Relaxed structures from a DFT study of Mo on In's site in In2O3 (Ia-3)

They can include metastable forms and reference structures, such as a clean host or a free molecule. Learned potentials proposed many of the starting structures, and made any amorphous part.

A periodic cell (In63MoO96, charge +1, net moment 2 μB), relaxed in HSE06:
160
Lattice="0 -10.157 -10.157 0 -10.157 10.157 -10.157 0 10.157" pbc="T T T"
In -2.195 -10.157 -7.618
In 0.001 -7.616 -7.279
O -0.969 -11.581 -6.421
O -1.423 -8.814 -6.052
In -2.538 -12.35 -5.079
In -0.002 -10.158 -5.081
O -1.38 -13.888 -4.108
O -3.664 -8.806 -4.101
O -4.114 -11.57 -3.738
O -1.35 -11.126 -3.659
O -0.981 -6.501 -3.737
In -0.008 -12.684 -2.878
In -2.186 -15.235 -2.539
In -2.886 -10.155 -2.538
In -2.198 -5.078 -2.539
In -0.008 -17.787 -2.201
In -5.079 -12.695 -2.197
In 0 -7.618 -2.198
O -3.724 -14.264 -1.422
O -6.423 -11.116 -1.427
O -1.346 -9.184 -1.422
O -0.959 -13.819 -1.346
O -4.114 -8.725 -1.331
O -0.981 -3.656 -1.342
O -1.38 -16.583 -0.971
O -3.659 -11.499 -0.974
O -1.425 -6.418 -0.973
In -2.539 -13.037 0.001
In -7.62 -12.349 -0.001
In -5.076 -10.161 0.005
In -0.002 -10.151 0.002
In -2.532 -7.964 0.004
In -5.065 -5.096 -0.002
In -0.002 -5.079 0.003
In -2.54 -2.88 0.003
In -0.002 0.001 0.003
O -3.65 -16.58 0.97
O -1.42 -11.5 0.968
O -6.495 -8.809 0.968
O -3.656 -6.426 0.969
O -1.423 -1.343 0.973
O -0.969 -18.89 1.343
O -4.105 -13.817 1.344
O -6.051 -11.576 1.344
O -0.969 -8.735 1.345
O -4.124 -3.662 1.332
O -1.337 -14.261 1.42
O -8.814 -11.126 1.42
O -3.733 -9.188 1.422
O -6.417 -6.045 1.409
O -1.348 -4.106 1.425
In -5.072 -7.623 2.199
In 0.001 -2.54 2.201
In -2.882 -15.234 2.537
In -7.275 -10.157 2.539
In -2.193 -10.157 2.539
In -2.882 -5.079 2.542
In -5.072 -12.691 2.879
In -5.079 -2.539 2.885
O -4.124 -16.651 3.746
O -1.348 -16.208 3.653
O -6.417 -14.269 3.669
O -0.969 -11.578 3.733
O -3.733 -11.126 3.656
O -8.814 -9.188 3.658
O -6.051 -8.738 3.734
O -4.105 -6.497 3.734
O -1.337 -6.053 3.659
O -6.418 -4.105 3.66
O -3.739 -0.968 3.656
O -9.181 -13.823 3.76
O -3.656 -13.888 4.109
O -6.495 -11.505 4.111
O -1.42 -8.814 4.11
O -8.739 -6.425 4.096
O -3.65 -3.734 4.108
In -5.079 -20.302 5.076
In -2.54 -17.434 5.075
In -5.065 -15.218 5.08
In -0.002 -15.235 5.075
In -7.608 -13.041 5.072
In -2.532 -12.35 5.074
In -5.076 -10.153 5.073
In -0.002 -10.163 5.076
In -7.62 -7.964 5.079
In -2.539 -7.277 5.077
In -5.076 -5.079 5.082
In -7.616 -2.881 5.079
O -6.497 -6.428 6.048
O -1.425 -13.895 6.051
O -8.745 -11.532 6.055
O -3.659 -8.815 6.052
O -6.601 -16.46 6.186
O -4.114 -11.589 6.409
O -9.187 -8.747 6.421
O -0.959 -6.495 6.424
O -6.049 -3.66 6.422
O -6.426 -19.285 6.5
O -3.759 -16.209 6.5
O -6.081 -13.871 6.462
O -1.346 -11.13 6.5
O -6.423 -9.198 6.506
O -3.724 -6.05 6.5
O -8.816 -4.108 6.496
O -8.737 -14.316 6.562
In -5.067 -17.77 7.298
In 0 -12.696 7.276
In -5.079 -7.619 7.275
Mo -7.295 -15.236 7.618
In -7.962 -10.163 7.616
In -2.886 -10.159 7.616
In -7.275 -5.078 7.618
In -5.067 -12.701 7.938
O -8.737 -16.154 8.672
O -3.759 -14.262 8.735
O -6.426 -11.186 8.735
O -1.35 -9.188 8.737
O -8.816 -6.049 8.739
O -6.081 -16.6 8.773
O -9.191 -11.574 8.811
O -4.114 -8.744 8.816
O -6.049 -6.497 8.813
O -9.187 -1.41 8.814
O -6.601 -14.011 9.049
O -8.745 -18.938 9.18
O -3.664 -11.508 9.179
O -8.73 -8.817 9.183
O -6.497 -3.729 9.187
In -7.636 -12.355 10.144
In -7.608 -17.43 10.163
In -10.153 -15.225 10.16
In -5.079 -10.169 10.159
In -2.538 -7.964 10.157
In -7.616 -7.276 10.156
In -5.076 -5.078 10.153
O -8.717 -13.892 11.114
O -6.499 -8.825 11.131
O -8.738 -3.732 11.139
O -9.181 -16.648 11.475
O -6.062 -11.605 11.483
O -9.183 -6.498 11.508
O -8.816 -11.128 11.575
O -3.739 -9.189 11.579
O -6.418 -6.052 11.576
In -10.155 -12.692 12.352
In -5.079 -7.618 12.35
In -7.954 -15.234 12.698
In -7.28 -10.157 12.696
In -7.954 -5.08 12.694
In -10.155 -7.622 13.04
O -8.816 -9.186 13.817
O -9.183 -13.816 13.884
O -6.062 -8.708 13.909
O -6.499 -11.489 14.261
O -8.717 -6.422 14.278
In -7.636 -7.959 15.248
In -10.153 -5.089 15.232
O -8.73 -11.497 16.209
O -9.191 -8.74 16.581
In -7.962 -10.15 17.776

A periodic cell (In63MoO96, charge +3), relaxed in HSE06:
160
Lattice="0 -10.157 -10.157 0 -10.157 10.157 -10.157 0 10.157" pbc="T T T"
In -2.202 -10.157 -7.605
In -0.017 -7.673 -7.23
O -0.966 -11.574 -6.421
O -1.43 -8.826 -6.04
In -2.539 -12.347 -5.079
In -0.006 -10.165 -5.055
O -1.424 -13.885 -4.116
O -3.648 -8.826 -4.118
O -0.971 -6.497 -3.756
O -4.112 -11.575 -3.736
O -1.344 -11.125 -3.657
In -0.008 -12.674 -2.893
In -2.22 -15.206 -2.563
In -2.875 -10.157 -2.553
In -2.19 -5.079 -2.537
In -0.054 -17.739 -2.239
In -5.074 -12.705 -2.207
O -3.738 -14.258 -1.415
O -0.984 -13.793 -1.366
O -6.418 -11.103 -1.408
O -1.365 -9.177 -1.417
O -4.15 -8.699 -1.34
O -0.965 -3.64 -1.342
O -1.392 -16.558 -0.967
O -3.645 -11.495 -0.988
O -1.421 -6.411 -0.975
In -0.01 -15.172 -0.075
In -2.548 -13.039 0.004
In -7.618 -12.34 0
In -5.029 -10.194 -0.022
In -0.009 -10.164 -0.002
In -2.538 -7.941 -0.009
In -2.53 -2.882 -0.004
In -0.049 -0.037 0.022
In -5.068 -5.015 0.074
O -6.67 -8.674 0.845
O -3.658 -16.568 0.974
O -1.435 -11.506 0.977
O -3.687 -6.402 0.966
O -1.433 -1.338 0.988
O -0.928 -18.856 1.34
O -4.113 -13.797 1.342
O -1.004 -8.74 1.348
O -1.32 -14.293 1.404
O -6.055 -11.49 1.356
O -8.817 -11.103 1.407
O -3.802 -9.162 1.405
O -6.464 -6.112 1.377
O -1.34 -4.102 1.415
O -4.094 -3.636 1.365
In -0.014 -12.7 2.204
In -5.025 -7.581 2.238
In -0.004 -2.548 2.207
In -2.888 -15.236 2.536
In -2.205 -10.154 2.539
In -7.311 -10.226 2.613
In -2.858 -5.049 2.563
In -5.07 -12.698 2.889
In -5.07 -2.516 2.893
O -1.323 -16.222 3.62
O -3.74 -11.118 3.646
O -6.072 -8.754 3.64
O -6.389 -4.108 3.647
O -6.415 -14.273 3.675
O -9.176 -13.815 3.735
O -0.979 -11.582 3.74
O -8.817 -9.202 3.681
O -4.094 -6.478 3.748
O -1.337 -6.053 3.653
O -3.734 -0.968 3.656
O -4.107 -16.653 3.756
O -8.738 -6.434 3.971
O -3.652 -13.895 4.108
O -6.489 -11.518 4.125
O -1.42 -8.812 4.112
O -3.654 -3.728 4.115
In -2.539 -17.429 5.078
In -5.069 -15.229 5.097
In -0.009 -15.23 5.06
In -7.623 -13.046 5.082
In -2.539 -12.352 5.078
In -5.065 -10.159 5.077
In -0.013 -10.159 5.079
In -7.618 -7.957 5.068
In -2.539 -7.276 5.078
In -5.066 -5.064 5.099
In -0.012 -5.064 5.058
In -7.612 -2.889 5.074
O -1.427 -13.895 6.049
O -3.659 -8.813 6.044
O -6.515 -6.421 6.02
O -8.729 -11.501 6.054
O -6.497 -16.591 6.185
O -6.063 -13.821 6.435
O -4.099 -11.582 6.417
O -9.179 -8.723 6.416
O -0.984 -6.478 6.409
O -6.06 -3.658 6.422
O -6.418 -19.359 6.476
O -3.756 -16.223 6.536
O -8.846 -14.265 6.509
O -1.338 -11.118 6.51
O -6.418 -9.188 6.468
O -3.741 -6.054 6.503
O -8.82 -4.117 6.482
In -5.061 -17.83 7.23
In -0.008 -12.698 7.268
In -5.081 -7.621 7.272
In -7.33 -15.193 7.6
In -7.951 -10.159 7.618
In -2.874 -10.154 7.618
In -7.283 -5.083 7.616
In -5.064 -12.7 7.952
In -10.155 -7.615 7.958
O -6.414 -11.164 8.731
O -8.815 -6.052 8.741
O -8.771 -16.269 8.779
O -3.758 -14.293 8.753
O -9.18 -11.594 8.823
O -1.276 -9.162 8.752
O -4.075 -8.74 8.809
O -6.052 -6.499 8.801
O -9.18 -1.333 8.8
O -6.315 -16.89 9.037
O -6.508 -13.976 9.191
O -3.643 -11.506 9.179
O -8.743 -8.826 9.186
O -6.502 -3.713 9.183
O -8.567 -18.831 9.311
Mo -7.618 -17.522 10.157
In -7.618 -12.362 10.157
In -5.069 -10.164 10.158
In -2.54 -7.941 10.166
In -7.618 -7.283 10.157
In -10.146 -5.077 10.16
In -5.089 -5.077 10.154
O -8.727 -13.975 11.122
O -6.492 -8.826 11.127
O -8.734 -3.714 11.131
O -8.921 -16.889 11.277
O -6.055 -11.594 11.49
O -9.183 -6.499 11.512
O -8.821 -11.164 11.583
O -3.714 -9.178 11.574
O -6.42 -6.052 11.572
In -5.08 -7.615 12.355
In -7.905 -15.193 12.714
In -7.284 -10.159 12.695
In -7.952 -5.083 12.697
In -10.154 -7.621 13.041
O -8.817 -9.187 13.846
O -9.172 -13.821 13.879
O -6.056 -8.723 13.898
O -6.506 -11.501 14.259
O -8.72 -6.421 14.293
In -5.073 -10.165 15.212
In -7.617 -7.957 15.246
O -8.747 -11.519 16.188
O -9.163 -8.754 16.673
In -7.924 -10.226 17.701

A periodic cell (In63MoO96, charge +2, net moment 1 μB), relaxed in HSE06:
160
Lattice="0 -10.157 -10.157 0 -10.157 10.157 -10.157 0 10.157" pbc="T T T"
In -2.198 -10.158 -7.613
In -0.002 -7.664 -7.251
O -0.967 -11.576 -6.423
O -1.424 -8.823 -6.044
In -2.539 -12.349 -5.079
In -0.003 -10.163 -5.064
O -1.425 -13.889 -4.113
O -3.654 -8.824 -4.115
O -0.972 -6.499 -3.754
O -4.111 -11.576 -3.736
O -1.345 -11.125 -3.658
In -0.009 -12.679 -2.893
In -2.21 -15.219 -2.554
In -2.879 -10.158 -2.546
In -2.192 -5.081 -2.538
In -0.02 -17.754 -2.21
In -5.078 -12.696 -2.2
O -3.736 -14.26 -1.417
O -0.982 -13.796 -1.36
O -6.424 -11.102 -1.413
O -1.354 -9.183 -1.419
O -4.127 -8.707 -1.345
O -0.969 -3.646 -1.345
O -1.396 -16.563 -0.961
O -3.658 -11.491 -0.978
O -1.418 -6.416 -0.975
In -0.004 -15.186 -0.058
In -2.549 -13.036 0
In -7.617 -12.336 -0.001
In -5.061 -10.159 -0.015
In -0.005 -10.165 -0.002
In -2.535 -7.949 -0.005
In -2.528 -2.879 -0.002
In -0.017 -0.002 0.014
In -5.073 -5.029 0.057
O -6.582 -8.686 0.901
O -3.66 -16.573 0.974
O -1.429 -11.509 0.975
O -3.682 -6.406 0.959
O -1.419 -1.334 0.977
O -0.951 -18.865 1.344
O -4.109 -13.803 1.345
O -0.988 -8.741 1.345
O -1.322 -14.292 1.407
O -6.05 -11.511 1.351
O -8.81 -11.103 1.411
O -3.772 -9.17 1.408
O -6.461 -6.065 1.368
O -1.341 -4.104 1.416
O -4.096 -3.639 1.359
In -0.011 -12.702 2.203
In -5.058 -7.597 2.209
In 0 -2.539 2.199
In -2.886 -15.238 2.537
In -2.203 -10.155 2.537
In -7.288 -10.184 2.575
In -2.868 -5.062 2.553
In -5.074 -12.695 2.886
In -5.069 -2.522 2.891
O -1.321 -16.223 3.621
O -6.417 -14.273 3.67
O -9.181 -13.816 3.732
O -0.976 -11.582 3.737
O -3.737 -11.123 3.651
O -8.812 -9.198 3.673
O -6.06 -8.75 3.684
O -4.104 -6.488 3.733
O -1.341 -6.055 3.656
O -6.395 -4.104 3.655
O -3.733 -0.968 3.656
O -4.106 -16.655 3.753
O -8.734 -6.428 3.995
O -3.653 -13.897 4.109
O -6.494 -11.511 4.113
O -1.42 -8.814 4.109
O -3.653 -3.731 4.112
In -2.539 -17.434 5.078
In -5.073 -15.233 5.095
In -0.005 -15.233 5.06
In -7.623 -13.04 5.074
In -2.539 -12.353 5.078
In -5.071 -10.16 5.078
In -0.007 -10.16 5.078
In -7.615 -7.96 5.07
In -2.539 -7.277 5.078
In -5.067 -5.071 5.091
In -0.011 -5.071 5.064
In -7.612 -2.883 5.081
O -1.424 -13.897 6.047
O -3.658 -8.814 6.047
O -6.512 -6.422 6.027
O -8.732 -11.5 6.053
O -6.501 -16.585 6.161
O -6.062 -13.819 6.431
O -4.102 -11.583 6.418
O -9.18 -8.725 6.416
O -0.973 -6.488 6.422
O -6.054 -3.659 6.424
O -6.422 -19.355 6.483
O -3.756 -16.224 6.534
O -8.839 -14.261 6.501
O -1.341 -11.124 6.505
O -6.419 -9.189 6.484
O -3.737 -6.055 6.5
O -8.818 -4.116 6.486
In -5.076 -17.821 7.25
In -0.004 -12.695 7.269
In -5.081 -7.622 7.272
In -7.324 -15.201 7.604
In -7.954 -10.16 7.619
In -2.875 -10.155 7.619
In -7.278 -5.08 7.617
In -5.067 -12.702 7.953
In -10.155 -7.617 7.958
O -3.755 -14.292 8.749
O -6.418 -11.162 8.733
O -1.305 -9.17 8.748
O -8.813 -6.051 8.739
O -8.774 -16.221 8.787
O -9.18 -11.593 8.82
O -4.09 -8.741 8.811
O -6.05 -6.497 8.804
O -9.185 -1.354 8.804
O -6.274 -16.904 8.995
O -6.504 -13.962 9.184
O -3.649 -11.509 9.181
O -8.739 -8.824 9.186
O -6.501 -3.716 9.186
O -8.653 -18.842 9.255
Mo -7.617 -17.483 10.156
In -7.617 -12.366 10.156
In -5.073 -10.165 10.157
In -2.543 -7.949 10.161
In -7.617 -7.28 10.156
In -10.149 -5.076 10.158
In -5.086 -5.076 10.155
O -8.731 -13.961 11.129
O -6.496 -8.824 11.127
O -8.734 -3.716 11.127
O -8.961 -16.904 11.318
O -6.055 -11.594 11.492
O -9.185 -6.497 11.508
O -8.817 -11.162 11.579
O -3.724 -9.183 11.575
O -6.421 -6.052 11.573
In -5.08 -7.617 12.354
In -7.91 -15.201 12.708
In -7.281 -10.16 12.694
In -7.956 -5.08 12.696
In -10.154 -7.621 13.041
O -8.816 -9.189 13.829
O -9.173 -13.819 13.882
O -6.055 -8.725 13.897
O -6.503 -11.499 14.26
O -8.723 -6.421 14.285
In -5.075 -10.163 15.22
In -7.62 -7.96 15.243
O -8.741 -11.511 16.2
O -9.174 -8.75 16.628
In -7.947 -10.183 17.738

A periodic cell (In63MoO96, charge +1, net moment 2 μB), relaxed in HSE06:
160
Lattice="0 -10.157 -10.157 0 -10.157 10.157 -10.157 0 10.157" pbc="T T T"
In -2.2 -10.158 -7.613
In -0.003 -7.664 -7.253
O -0.967 -11.576 -6.421
O -1.425 -8.824 -6.044
In -2.539 -12.35 -5.079
In -0.003 -10.163 -5.064
O -1.426 -13.889 -4.113
O -3.654 -8.824 -4.113
O -0.972 -6.499 -3.755
O -4.11 -11.577 -3.737
O -1.344 -11.126 -3.657
In -0.008 -12.679 -2.891
In -2.211 -15.22 -2.554
In -2.878 -10.158 -2.546
In -2.192 -5.081 -2.539
In -0.02 -17.753 -2.211
In -5.078 -12.696 -2.201
O -3.738 -14.26 -1.418
O -0.983 -13.795 -1.358
O -6.423 -11.103 -1.413
O -1.352 -9.182 -1.419
O -4.125 -8.707 -1.344
O -0.969 -3.645 -1.345
O -1.398 -16.563 -0.962
O -3.658 -11.49 -0.979
O -1.418 -6.415 -0.976
In -0.005 -15.187 -0.058
In -2.55 -13.035 0.001
In -7.617 -12.337 -0.001
In -5.06 -10.159 -0.015
In -0.004 -10.165 -0.001
In -2.534 -7.948 -0.005
In -2.529 -2.878 -0.002
In -0.018 -0.003 0.014
In -5.073 -5.032 0.054
O -6.58 -8.688 0.898
O -3.659 -16.572 0.974
O -1.43 -11.507 0.975
O -3.679 -6.406 0.961
O -1.421 -1.333 0.978
O -0.952 -18.864 1.343
O -4.109 -13.802 1.343
O -0.987 -8.741 1.345
O -1.322 -14.291 1.408
O -6.051 -11.511 1.351
O -8.812 -11.103 1.412
O -3.773 -9.17 1.41
O -6.46 -6.067 1.369
O -1.34 -4.103 1.417
O -4.097 -3.64 1.357
In -0.011 -12.702 2.204
In -5.058 -7.596 2.209
In 0 -2.539 2.2
In -2.885 -15.238 2.538
In -2.204 -10.155 2.537
In -7.289 -10.184 2.575
In -2.867 -5.063 2.552
In -5.074 -12.695 2.885
In -5.069 -2.522 2.89
O -1.32 -16.224 3.62
O -3.738 -11.124 3.65
O -6.416 -14.273 3.669
O -9.18 -13.815 3.733
O -0.976 -11.583 3.738
O -8.814 -9.197 3.672
O -6.062 -8.749 3.684
O -4.105 -6.489 3.735
O -1.34 -6.055 3.655
O -6.393 -4.103 3.655
O -3.734 -0.968 3.656
O -4.106 -16.656 3.754
O -8.733 -6.427 3.992
O -3.653 -13.898 4.109
O -6.495 -11.51 4.113
O -1.421 -8.815 4.108
O -3.651 -3.732 4.111
In -2.539 -17.435 5.078
In -5.073 -15.233 5.096
In -0.004 -15.232 5.06
In -7.623 -13.04 5.075
In -2.539 -12.354 5.078
In -5.071 -10.16 5.078
In -0.007 -10.16 5.078
In -7.615 -7.959 5.069
In -2.539 -7.278 5.078
In -5.067 -5.071 5.091
In -0.011 -5.071 5.064
In -7.611 -2.882 5.081
O -1.424 -13.898 6.047
O -3.658 -8.815 6.047
O -6.513 -6.42 6.028
O -8.731 -11.499 6.053
O -6.503 -16.584 6.161
O -6.063 -13.818 6.429
O -4.101 -11.583 6.417
O -9.179 -8.724 6.414
O -0.974 -6.489 6.421
O -6.054 -3.658 6.423
O -6.421 -19.354 6.485
O -3.758 -16.224 6.535
O -8.841 -14.262 6.503
O -1.339 -11.124 6.505
O -6.418 -9.188 6.484
O -3.738 -6.055 6.5
O -8.818 -4.116 6.486
In -5.076 -17.82 7.253
In -0.003 -12.695 7.27
In -5.081 -7.621 7.273
In -7.325 -15.201 7.605
In -7.953 -10.16 7.619
In -2.874 -10.155 7.618
In -7.279 -5.08 7.617
In -5.067 -12.701 7.952
In -10.154 -7.617 7.957
O -3.756 -14.29 8.748
O -6.417 -11.161 8.732
O -1.304 -9.17 8.747
O -8.814 -6.052 8.738
O -8.775 -16.224 8.787
O -9.18 -11.594 8.821
O -4.09 -8.74 8.811
O -6.05 -6.497 8.805
O -9.185 -1.354 8.805
O -6.272 -16.902 8.995
O -6.506 -13.962 9.183
O -3.648 -11.507 9.18
O -8.737 -8.825 9.185
O -6.502 -3.717 9.185
O -8.651 -18.846 9.253
Mo -7.618 -17.487 10.156
In -7.617 -12.368 10.156
In -5.074 -10.165 10.157
In -2.543 -7.947 10.16
In -7.617 -7.281 10.156
In -10.149 -5.076 10.158
In -5.086 -5.076 10.155
O -8.73 -13.964 11.13
O -6.497 -8.825 11.128
O -8.733 -3.717 11.128
O -8.959 -16.91 11.316
O -6.055 -11.594 11.492
O -9.184 -6.498 11.508
O -8.818 -11.163 11.58
O -3.725 -9.182 11.576
O -6.42 -6.052 11.574
In -5.08 -7.617 12.355
In -7.908 -15.2 12.708
In -7.282 -10.16 12.694
In -7.955 -5.08 12.696
In -10.153 -7.621 13.04
O -8.817 -9.188 13.829
O -9.171 -13.817 13.883
O -6.056 -8.724 13.899
O -6.502 -11.499 14.26
O -8.723 -6.42 14.284
In -5.075 -10.162 15.22
In -7.619 -7.959 15.243
O -8.739 -11.51 16.2
O -9.174 -8.75 16.628
In -7.946 -10.183 17.738

A periodic cell (In63MoO96, charge +2, net moment 1 μB), relaxed in HSE06:
160
Lattice="0 -10.157 -10.157 0 -10.157 10.157 -10.157 0 10.157" pbc="T T T"
In -2.193 -10.157 -7.618
O -0.963 -11.586 -6.419
O -1.419 -8.817 -6.056
In -2.535 -12.352 -5.081
In -0.001 -10.163 -5.085
O -1.356 -13.888 -4.104
O -3.66 -8.806 -4.103
O -4.113 -11.567 -3.74
O -1.35 -11.124 -3.661
O -0.984 -6.504 -3.741
In -0.03 -12.669 -2.859
In -2.191 -15.235 -2.54
In -2.886 -10.154 -2.538
In -2.195 -5.078 -2.54
In -0.034 -17.805 -2.223
In -5.083 -12.693 -2.202
In 0.001 -7.619 -2.201
O -3.724 -14.26 -1.422
O -6.424 -11.106 -1.431
O -1.349 -9.182 -1.424
O -0.966 -13.817 -1.341
O -4.121 -8.712 -1.327
O -0.983 -3.653 -1.339
O -1.354 -16.583 -0.977
O -3.661 -11.494 -0.978
O -1.427 -6.415 -0.975
In -0.001 -20.307 0.005
In -0.013 -15.208 0.013
In -2.548 -13.03 0.004
In -7.62 -12.347 -0.001
In -5.073 -10.164 0.005
In -0.005 -10.144 0.003
In -2.528 -7.962 0.003
In -5.05 -5.098 0.011
In -0.001 -5.079 0.006
In -2.533 -2.877 0.007
O -3.643 -16.577 0.964
O -1.421 -11.498 0.967
O -6.49 -8.812 0.97
O -3.657 -6.428 0.967
O -1.419 -1.339 0.976
O -0.962 -18.884 1.339
O -4.105 -13.818 1.346
O -6.051 -11.576 1.344
O -0.97 -8.733 1.343
O -4.121 -3.661 1.331
O -1.337 -14.253 1.425
O -8.812 -11.121 1.417
O -3.731 -9.188 1.42
O -6.414 -6.047 1.392
O -1.344 -4.104 1.429
In 0.001 -12.686 2.197
In -5.062 -7.631 2.205
In -2.88 -15.236 2.533
In -7.273 -10.158 2.54
In -2.194 -10.157 2.538
In -2.879 -5.077 2.545
In -5.064 -12.684 2.873
In -10.153 -7.617 2.872
In 0.001 -7.628 2.88
In -5.076 -2.538 2.888
O -1.344 -16.21 3.646
O -4.121 -16.653 3.746
O -6.415 -14.269 3.686
O -0.971 -11.581 3.734
O -3.732 -11.126 3.657
O -8.812 -9.192 3.659
O -6.051 -8.739 3.734
O -4.104 -6.496 3.731
O -1.336 -6.06 3.653
O -6.413 -4.106 3.655
O -3.734 -0.97 3.654
O -9.175 -13.831 3.789
O -3.658 -13.887 4.11
O -6.491 -11.504 4.109
O -1.421 -8.816 4.109
O -8.737 -6.428 4.077
O -3.644 -3.737 4.113
In -5.074 -20.302 5.069
In -2.534 -17.437 5.069
In -5.051 -15.216 5.067
In -0.001 -15.234 5.07
In -7.604 -13.031 5.051
In -2.528 -12.352 5.073
In -5.073 -10.151 5.073
In -0.005 -10.17 5.073
In -7.62 -7.966 5.078
In -2.547 -7.284 5.073
In -5.077 -5.081 5.083
In -0.01 -5.105 5.066
In -7.615 -2.881 5.078
O -6.501 -6.432 6.048
O -1.426 -13.899 6.052
O -8.746 -11.578 6.066
O -3.661 -8.82 6.054
O -6.606 -16.417 6.219
O -4.121 -11.602 6.404
O -9.187 -8.765 6.42
O -0.966 -6.497 6.418
O -6.05 -3.661 6.42
O -6.428 -19.262 6.494
O -3.773 -16.206 6.501
O -6.127 -13.891 6.495
O -1.349 -11.132 6.501
O -6.424 -9.207 6.508
O -3.724 -6.054 6.499
O -8.818 -4.108 6.492
O -8.718 -14.394 6.646
In -5.055 -17.782 7.293
In 0.001 -12.694 7.277
In -5.083 -7.621 7.278
Mo -7.293 -15.238 7.62
In -7.96 -10.167 7.619
In -2.887 -10.161 7.615
In -7.278 -5.078 7.617
In -5.055 -12.69 7.941
O -8.72 -16.068 8.576
O -6.128 -16.583 8.742
O -3.773 -14.265 8.733
O -6.428 -11.209 8.74
O -1.351 -9.191 8.738
O -8.818 -6.049 8.741
O -9.193 -11.569 8.815
O -4.112 -8.747 8.817
O -6.05 -6.495 8.814
O -9.187 -1.39 8.813
O -6.605 -14.054 9.016
O -8.747 -18.888 9.166
O -3.661 -11.508 9.179
O -8.729 -8.818 9.182
O -6.5 -3.724 9.185
In -7.601 -17.443 10.187
In -7.645 -12.339 10.154
In -5.074 -10.169 10.164
In -2.536 -7.962 10.158
In -7.615 -7.276 10.156
In -5.078 -5.076 10.15
O -8.708 -13.891 11.099
O -6.497 -8.828 11.13
O -8.737 -3.729 11.155
O -9.174 -16.64 11.441
O -6.061 -11.61 11.481
O -9.179 -6.497 11.515
O -8.819 -11.125 11.577
O -3.734 -9.187 11.58
O -6.413 -6.051 11.579
In -5.076 -7.618 12.346
In -10.153 -2.54 12.361
In -7.949 -15.226 12.694
In -7.277 -10.157 12.695
In -7.949 -5.087 12.697
O -8.819 -9.189 13.813
O -9.179 -13.817 13.875
O -6.061 -8.704 13.91
O -6.497 -11.486 14.261
O -8.707 -6.423 14.291
In -7.644 -7.975 15.236
O -8.729 -11.496 16.209
O -9.193 -8.746 16.576
In -7.959 -10.147 17.771
